Crystal record: Ir2PbGa2 (P63/mmc)

This crystal was modelled from Pt2SnSi2 (P63/mmc; itself a constructed crystal) by replacing Sn by Pb, then replacing Si by Ga, then replacing Pt by Ir.

How was it computed?
r2SCAN: meta-GGA DFT, gave the structure
HSE06: hybrid DFT, relaxed for itself
PBEsol: plane-wave DFT, relaxed for itself

Computing times, on virtual CPUs of a shared AMD EPYC server
Method | k-points | One run
r2SCAN | 9×9×3 | 53 s on 1 CPU
PBEsol | 9×9×3 | 29 s on 1 CPU
r2SCAN+rVV10 | 9×9×3 | 37 s on 1 CPU
HSE06 | 9×9×3 | 38 s on 8 CPUs
One run is the wall time to compute the 10-atom cell from scratch, at fixed geometry with those k-points, plus any analysis of its bands, orbitals and charges, which differs between methods.

HSE06 tends to make a metal's bands too wide and its moments too large, so a GGA is often nearer to measurement. The density of states is a broadened average over interpolated bands, and can be 20% or more from the value at the Fermi level itself.

Where are the atoms?
The crystal is hexagonal (P63/mmc). Its primitive cell in fractional coordinates:
a, b, c = 3.981, 3.981, 13.571 Å; α, β, γ = 90°, 90°, 120°
Ga 0.3333 0.6667 0.5557
Ga 0.6667 0.3333 0.4443
Ga 0.6667 0.3333 0.0557
Ga 0.3333 0.6667 0.9443
Pb 0 0 0.25
Pb 0 0 0.75
Ir 0.3333 0.6667 0.1309
Ir 0.6667 0.3333 0.8691
Ir 0.6667 0.3333 0.6309
Ir 0.3333 0.6667 0.3691

What does the calculation predict?
Property | Method and value
Formation energy (eV/atom) | r2SCAN gives −0.172, HSE06 gives −0.204, PBEsol gives −0.080
Volume per atom (Å³) | r2SCAN gives 18.63, HSE06 gives 18.43, PBEsol gives 18.41
Bulk modulus (GPa) | r2SCAN gives 131, HSE06 gives 137, PBEsol gives 134
Density of states at E_F (states/eV per atom) | r2SCAN gives 0.37, HSE06 gives 0.29, PBEsol gives 0.39
Shear modulus (GPa) | r2SCAN gives 37, PBEsol gives 35

It has no band gap in r2SCAN, and the states at the Fermi level are mainly Ir d, Ga p and Pb p. It has none in HSE06 either.

What is known of its stability?
At 0 K, PBEsol finds no imaginary vibration at the zone centre.